Relaxed structures from a DFT study of these cases:
- Zn (P63/mmc)
- pseudomorphic Zn on monolayer MoS2

They can include metastable forms and reference structures, such as a clean host or a free molecule. Learned potentials proposed many of the starting structures, and made any amorphous part.

Whole layers (MoS2Zn), relaxed in r2SCAN+rVV10:
4
Lattice="3.1724 0 0 1.5862 2.7474 0 0 0 25.1" pbc="T T F"
S 1.586 0.916 1.716
Mo 0 0 3.271
S 1.586 0.916 4.836
Zn 3.172 1.832 7.454

Whole layers (MoS2Zn), relaxed in r2SCAN+rVV10:
4
Lattice="3.1724 0 0 1.5862 2.7474 0 0 0 25.1" pbc="T T F"
S 1.586 0.916 1.697
Mo 0 0 3.249
S 1.586 0.916 4.814
Zn 0 0 7.517

Whole layers (MoS2Zn), relaxed in r2SCAN+rVV10:
4
Lattice="3.1724 0 0 1.5862 2.7474 0 0 0 25.1" pbc="T T F"
S 1.665 0.961 1.778
Mo 0.078 0.045 3.332
S 1.66 0.959 4.897
Zn 3.735 2.156 7.529

Whole layers (MoS2Zn), relaxed in PBEsol:
4
Lattice="3.1408 0 0 1.5704 2.72 0 0 0 24.85" pbc="T T F"
S 1.57 0.907 1.89
Mo 0 0 3.447
S 1.57 0.907 5.013
Zn 1.57 0.907 7.626

Whole layers (MoS2Zn), relaxed in rev-vdW-DF2:
4
Lattice="3.1701 0 0 1.585 2.7454 0 0 0 25.0817" pbc="T T F"
S 1.585 0.915 1.864
Mo 0 0 3.431
S 1.585 0.915 5.002
Zn 1.585 0.915 7.841

Whole layers (MoS2Zn), relaxed in r2SCAN+rVV10:
4
Lattice="3.1724 0 0 1.5862 2.7474 0 0 0 25.1" pbc="T T F"
S 1.586 0.916 1.936
Mo 0 0 3.488
S 1.586 0.916 5.046
Zn 1.586 0.916 7.667

Whole layers (MoS2Zn2), relaxed in r2SCAN+rVV10:
5
Lattice="3.1724 0 0 1.5862 2.7474 0 0 0 25.1" pbc="T T F"
S 1.223 1.439 1.874
Mo 2.809 0.523 3.43
S 1.223 1.439 5.004
Zn 1.222 1.439 7.462
Zn 2.809 0.522 9.255

Whole layers (MoS2Zn2), relaxed in r2SCAN+rVV10:
5
Lattice="3.1724 0 0 1.5862 2.7474 0 0 0 25.1" pbc="T T F"
S 1.586 0.916 1.695
Mo 0 0 3.25
S 1.586 0.916 4.819
Zn 0 0 7.561
Zn 1.586 0.916 9.429

Whole layers (MoS2Zn2), relaxed in r2SCAN+rVV10:
5
Lattice="3.1724 0 0 1.5862 2.7474 0 0 0 25.1" pbc="T T F"
S 1.586 0.916 1.733
Mo 0 0 3.288
S 1.586 0.916 4.861
Zn 0 0 7.508
Zn 3.172 1.832 9.364

Whole layers (MoS2Zn2), relaxed in r2SCAN+rVV10:
5
Lattice="3.1724 0 0 1.5862 2.7474 0 0 0 25.1" pbc="T T F"
S 1.111 0.641 1.859
Mo 4.283 2.473 3.415
S 1.111 0.641 4.988
Zn 1.111 0.641 7.448
Zn 2.696 1.556 9.245

Whole layers (MoS2Zn2), relaxed in PBEsol:
5
Lattice="3.1408 0 0 1.5704 2.72 0 0 0 24.85" pbc="T T F"
S 1.57 0.908 1.961
Mo 3.141 0.002 3.522
S 1.57 0.908 5.098
Zn 1.57 0.905 7.559
Zn 1.57 2.718 9.387

Whole layers (MoS2Zn2), relaxed in rev-vdW-DF2:
5
Lattice="3.1701 0 0 1.585 2.7454 0 0 0 25.0817" pbc="T T F"
S 1.585 0.92 1.923
Mo 3.17 0.005 3.492
S 1.585 0.92 5.073
Zn 1.585 0.908 7.673
Zn 1.585 2.738 9.611

Whole layers (MoS2Zn3), relaxed in r2SCAN+rVV10:
6
Lattice="3.1724 0 0 1.5862 2.7474 0 0 0 25.1" pbc="T T F"
S 1.586 0.916 2.043
Mo 0 0 3.601
S 1.586 0.916 5.18
Zn 1.586 0.916 7.616
Zn 3.172 1.832 9.41
Zn 0 0 11.282

Whole layers (MoS2Zn3), relaxed in r2SCAN+rVV10:
6
Lattice="3.1724 0 0 1.5862 2.7474 0 0 0 25.1" pbc="T T F"
S 1.449 0.837 2.071
Mo 4.621 2.668 3.629
S 1.449 0.837 5.208
Zn 1.46 0.843 7.644
Zn 3.049 1.76 9.45
Zn 1.455 0.84 11.33

Whole layers (MoS2Zn3), relaxed in r2SCAN+rVV10:
6
Lattice="3.1724 0 0 1.5862 2.7474 0 0 0 25.1" pbc="T T F"
S 1.586 0.916 1.771
Mo 0 0 3.327
S 1.586 0.916 4.904
Zn 0 0 7.503
Zn 3.172 1.832 9.348
Zn 0 0 11.225

Whole layers (MoS2Zn3), relaxed in r2SCAN+rVV10:
6
Lattice="3.1724 0 0 1.5862 2.7474 0 0 0 25.1" pbc="T T F"
S 1.586 1.831 1.872
Mo 3.172 0.915 3.43
S 1.586 1.831 5.011
Zn 1.586 1.832 7.441
Zn 3.172 0.916 9.231
Zn 1.586 0.002 11.093

Whole layers (MoS2Zn3), relaxed in r2SCAN+rVV10:
6
Lattice="3.1724 0 0 1.5862 2.7474 0 0 0 25.1" pbc="T T F"
S 0.925 0.534 1.906
Mo 4.098 2.366 3.464
S 0.925 0.534 5.045
Zn 0.925 0.534 7.473
Zn 4.098 2.366 9.265
Zn 0.925 0.534 11.124

Whole layers (MoS2Zn3), relaxed in r2SCAN+rVV10:
6
Lattice="3.1724 0 0 1.5862 2.7474 0 0 0 25.1" pbc="T T F"
S 1.586 0.916 1.726
Mo 0 0 3.282
S 1.586 0.916 4.855
Zn 0 0 7.566
Zn 1.586 0.916 9.421
Zn 3.172 1.832 11.293

Whole layers (MoS2Zn3), relaxed in r2SCAN+rVV10:
6
Lattice="3.1724 0 0 1.5862 2.7474 0 0 0 25.1" pbc="T T F"
S 1.586 0.916 1.698
Mo 0 0 3.254
S 1.586 0.916 4.824
Zn 0 0 7.59
Zn 1.586 0.916 9.449
Zn 0 0 11.328

Whole layers (MoS2Zn3), relaxed in r2SCAN+rVV10:
6
Lattice="3.1724 0 0 1.5862 2.7474 0 0 0 25.1" pbc="T T F"
S 2.084 1.204 1.939
Mo 0.498 0.287 3.493
S 2.076 1.199 5.088
Zn 4.015 2.318 7.425
Zn 0.819 0.473 9.26
Zn 3.991 2.304 11.137

Whole layers (MoS2Zn3), relaxed in PBEsol:
6
Lattice="3.1408 0 0 1.5704 2.72 0 0 0 24.85" pbc="T T F"
S 1.7 0.982 1.998
Mo 0.13 0.075 3.56
S 1.7 0.982 5.14
Zn 1.703 0.983 7.577
Zn 0.132 0.076 9.411
Zn 1.702 0.983 11.306

Whole layers (MoS2Zn3), relaxed in rev-vdW-DF2:
6
Lattice="3.1701 0 0 1.585 2.7454 0 0 0 25.0817" pbc="T T F"
S 1.713 0.989 1.955
Mo 0.128 0.073 3.526
S 1.713 0.989 5.113
Zn 1.721 0.994 7.652
Zn 0.136 0.079 9.555
Zn 1.722 0.994 11.538
